Relaxed surfaces of NOF3 (Pa-3)

Miller indices refer to the conventional cell with roughly a = 7.9 Å. A slab's termination, or an adsorbate's site, needn't be the most stable one. Unless it was free, the lattice is the bulk crystal's, which may come from another functional.

A (210) slab (72 F, 24 N and 24 O atoms), relaxed in r2SCAN+rVV10:
120
Lattice="7.914 0 0 0 17.6962 0 0 0 22.9902" pbc="T T F"
F 3.681 6.05 6.417
F 0.276 14.898 6.417
F 2.124 1.646 6.496
F 1.833 10.494 6.496
O 2.044 4.654 6.953
O 1.913 13.502 6.953
F 3.672 0.208 7.146
F 0.285 9.056 7.146
O 6.093 4.33 7.158
O 5.778 13.178 7.158
F 7.552 -0.001 7.316
N 2.7 5.525 7.324
F 4.319 8.848 7.316
N 1.257 14.373 7.324
N 2.809 1.228 7.687
F 2.028 6.744 7.712
N 1.148 10.076 7.687
F 1.929 15.592 7.712
F 3.752 2.312 7.842
F 0.205 11.16 7.842
F 7.678 2.997 7.961
F 4.193 11.845 7.961
N 6.709 4.057 8.092
F 5.783 7.401 8.128
N 5.162 12.905 8.092
F 6.088 16.249 8.128
F 3.515 5.294 8.49
N 5.133 8.635 8.486
F 0.442 14.142 8.49
N 6.738 17.483 8.486
O 2.169 0.951 8.602
O 1.788 9.799 8.602
F 7.53 5.09 8.672
F 4.341 13.938 8.672
O 6.071 0.658 8.834
O 5.8 9.506 8.834
F 5.99 3.61 9.258
F 5.881 12.458 9.258
F 4.138 8.151 9.412
F 7.733 16.999 9.412
F 0.195 7.715 9.991
F 3.762 16.564 9.991
F 1.827 3.489 10.1
F 2.13 12.338 10.1
F 0.32 1.985 10.717
O 1.837 6.378 10.657
F 3.637 10.833 10.717
O 2.12 15.226 10.657
O 5.775 6.128 10.808
O 6.096 14.976 10.808
F 4.289 1.74 10.873
F 7.582 10.588 10.873
N 1.169 7.266 10.954
N 2.788 16.114 10.954
N 1.16 3.011 11.284
F 1.821 8.513 11.266
N 2.797 11.859 11.284
F 2.136 17.361 11.266
F 0.191 4.062 11.483
F 4.148 4.786 11.508
F 3.766 12.91 11.483
F 7.723 13.635 11.508
F 5.778 0.335 11.724
N 5.117 5.837 11.706
F 6.093 9.184 11.724
N 6.754 14.685 11.706
N 5.126 1.582 12.036
N 6.745 10.43 12.036
F 0.332 7.108 12.117
F 3.625 15.956 12.117
O 1.818 2.72 12.183
O 2.139 11.569 12.183
O 5.794 2.47 12.333
F 4.277 6.863 12.274
O 6.077 11.319 12.333
F 7.594 15.711 12.274
F 5.784 5.359 12.89
F 6.087 14.207 12.89
F 4.152 1.133 13
F 7.719 9.981 13
F 0.181 0.697 13.578
F 3.776 9.546 13.578
F 2.033 5.239 13.732
F 1.924 14.087 13.732
O 2.114 8.191 14.156
O 1.843 17.039 14.156
F 3.573 3.758 14.319
F 0.384 12.606 14.319
O 6.126 7.897 14.388
O 5.745 16.745 14.388
N 1.176 0.213 14.504
F 7.472 3.554 14.5
N 2.781 9.061 14.504
F 4.399 12.403 14.5
F 1.826 1.448 14.862
N 2.752 4.791 14.898
F 2.131 10.296 14.862
N 1.205 13.639 14.898
F 3.721 5.851 15.029
F 0.236 14.7 15.029
F 7.709 6.537 15.149
F 4.162 15.385 15.149
F 5.985 2.104 15.278
N 6.766 7.62 15.303
F 5.886 10.952 15.278
N 5.105 16.468 15.303
F 0.362 0.001 15.674
N 6.657 3.323 15.666
F 3.595 8.849 15.674
N 5.214 12.171 15.666
O 2.136 4.519 15.832
F 7.629 8.64 15.844
O 1.821 13.367 15.832
F 4.242 17.488 15.844
O 6.001 4.194 16.037
O 5.87 13.042 16.037
F 6.081 7.202 16.495
F 5.79 16.05 16.495
F 7.638 2.798 16.574
F 4.233 11.646 16.574

A (100) slab (48 F, 16 N and 16 O atoms), relaxed in r2SCAN+rVV10:
80
Lattice="7.914 0 0 0 7.914 0 0 0 28.3161" pbc="T T F"
F 1.845 3.654 6.431
F 2.112 7.611 6.431
F 0.223 2.154 6.494
F 3.734 6.111 6.494
N 1.144 2.819 7.373
N 2.813 6.776 7.373
F 0.268 3.792 7.983
F 3.689 7.749 7.983
O 1.777 2.164 8.077
O 2.18 6.121 8.077
O 5.7 2.096 8.254
O 6.171 6.053 8.254
F 4.25 3.772 8.389
F 7.621 7.729 8.389
N 5.098 2.764 8.973
N 6.773 6.721 8.973
F 4.162 2.114 9.856
F 5.838 3.562 9.919
F 7.709 6.071 9.856
F 6.033 7.519 9.919
F 1.837 0.335 10.412
F 2.12 4.292 10.412
F 0.208 1.835 10.533
F 3.749 5.792 10.533
N 1.171 1.174 11.378
N 2.786 5.131 11.378
F 0.325 0.205 12.029
O 1.831 1.837 12.048
F 3.632 4.162 12.029
O 2.126 5.794 12.048
F 4.286 0.214 12.316
O 5.794 1.844 12.313
F 7.585 4.171 12.316
O 6.077 5.801 12.313
N 5.131 1.177 12.977
N 6.74 5.134 12.977
F 4.167 1.834 13.824
F 7.704 5.791 13.824
F 5.792 0.33 13.938
F 6.079 4.287 13.938
F 1.835 3.627 14.378
F 2.122 7.584 14.378
F 0.21 2.123 14.492
F 3.747 6.08 14.492
N 1.174 2.78 15.339
N 2.783 6.737 15.339
O 1.837 2.113 16.003
F 0.329 3.743 16
O 2.12 6.07 16.003
F 3.628 7.7 16
O 5.788 2.12 16.268
F 4.282 3.752 16.287
O 6.083 6.077 16.268
F 7.589 7.709 16.287
N 5.128 2.783 16.938
N 6.743 6.74 16.938
F 4.165 2.122 17.783
F 7.706 6.079 17.783
F 5.794 3.622 17.904
F 6.077 7.579 17.904
F 1.881 0.395 18.397
F 2.076 4.352 18.397
F 0.205 1.843 18.46
F 3.752 5.8 18.46
N 1.141 1.193 19.343
N 2.816 5.15 19.343
F 0.293 0.185 19.928
F 3.664 4.142 19.928
O 1.743 1.861 20.062
O 2.214 5.818 20.062
O 5.734 1.793 20.239
O 6.137 5.75 20.239
F 4.225 0.165 20.333
F 7.646 4.122 20.333
N 5.101 1.138 20.943
N 6.77 5.095 20.943
F 4.18 1.803 21.822
F 7.691 5.76 21.822
F 5.802 0.303 21.885
F 6.069 4.26 21.885

A (111) slab (72 F, 24 N and 24 O atoms), relaxed in r2SCAN+rVV10 with the first 47 atoms held:
120
Lattice="11.1921 0 0 5.596 9.6926 0 0 0 26.3781" pbc="T T F"
F 12.923 3.787 10.78
F 8.01 6.3 10.78
F 12.643 9.299 10.78
F 11.113 1.277 11.029
O 11.192 6.462 11.036
F 15.721 8.986 11.029
F 6.742 9.122 11.029
N 0 0 11.693
N 11.192 6.462 12.186
O 0 0 12.844
F 11.271 5.184 12.85
F 10.046 7.032 12.85
F 12.259 7.169 12.85
F 3.182 0.162 13.1
F 9.461 2.675 13.1
F 4.145 6.856 13.1
O 5.402 0.112 13.161
F 4.328 2.055 13.229
F 7.248 2.721 13.229
O 8.394 4.622 13.161
F 5.212 4.917 13.229
O 2.992 4.959 13.161
N 4.462 0.655 13.545
F 12.539 2.544 13.478
N 8.394 3.537 13.545
N 3.932 5.501 13.545
F 7.126 7.254 13.478
F 13.911 9.587 13.478
N 12.326 2.576 14.904
N 7.26 7.422 14.904
N 13.99 9.387 14.904
F 4.249 0.687 14.971
F 8.473 3.337 14.971
F 4.066 5.67 14.971
F 9.54 0.51 15.22
F 1.268 1.176 15.22
F 5.98 8.007 15.22
F 7.327 0.556 15.349
F 2.414 3.069 15.349
O 11.387 3.119 15.287
F 7.047 6.068 15.349
O 8.2 7.965 15.287
O 13.99 8.302 15.287
O 5.596 3.231 15.605
F 10.125 5.755 15.598
F 12.338 5.891 15.598
F 11.113 7.739 15.598
F 6.595 2.434 6.445
F 4.407 2.764 6.445
F 5.787 4.494 6.445
O 0 0 6.484
N 5.596 3.231 7.109
N 0 0 7.635
F 10.05 0.577 8.299
F 1.07 0.7 8.299
O 5.596 3.231 8.26
F 5.667 8.416 8.299
F 4.136 0.392 8.437
F 8.785 3.385 8.437
O 11.007 3.437 8.408
F 3.868 5.915 8.437
O 13.904 7.814 8.408
O 8.665 8.134 8.408
F 9.85 5.319 8.603
F 12.852 5.871 8.603
F 10.874 8.195 8.603
F 7.127 0.804 8.919
F 2.729 3.119 8.919
N 10.061 3.918 8.854
F 6.933 5.77 8.919
N 13.96 6.754 8.854
N 9.555 8.713 8.854
N 7.25 0.966 10.342
N 2.808 2.931 10.342
F 9.904 3.879 10.284
N 6.731 5.796 10.342
F 14.073 6.638 10.284
F 9.599 8.868 10.284
F 5.961 1.535 10.653
O 8.181 1.516 10.735
O 2.819 1.849 10.735
F 3.945 3.763 10.653
F 6.883 4.395 10.653
O 5.788 6.327 10.735
N 11.192 6.462 16.263
N 5.596 3.231 16.755
F 5.71 1.957 17.42
F 4.436 3.769 17.42
F 6.642 3.966 17.42
O 11.192 6.462 17.414
O 2.833 1.275 17.719
O 8.672 1.816 17.719
O 5.283 6.602 17.719
F 10.887 1.654 17.786
F 9.921 3.652 17.801
F 14.261 6.766 17.801
F 15.508 8.601 17.786
F 9.394 8.967 17.801
F 7.181 9.13 17.786
N 2.751 0.208 18.145
N 9.636 2.279 18.145
F 12.888 4.068 18.07
F 8.271 6.19 18.07
N 4.401 7.206 18.145
F 12.417 9.128 18.07
N 13.07 4.176 19.495
N 8.274 5.978 19.495
N 12.233 9.231 19.495
F 2.729 0.06 19.573
F 9.775 2.333 19.573
F 4.284 7.299 19.573
O 5.782 0.211 19.874
F 12.69 2.85 19.908
O 2.888 4.58 19.874
O 8.118 4.902 19.874
F 11.884 4.908 19.854
F 9.501 6.639 19.854
F 7.315 6.97 19.908
F 12.192 7.838 19.854
F 13.571 9.565 19.908
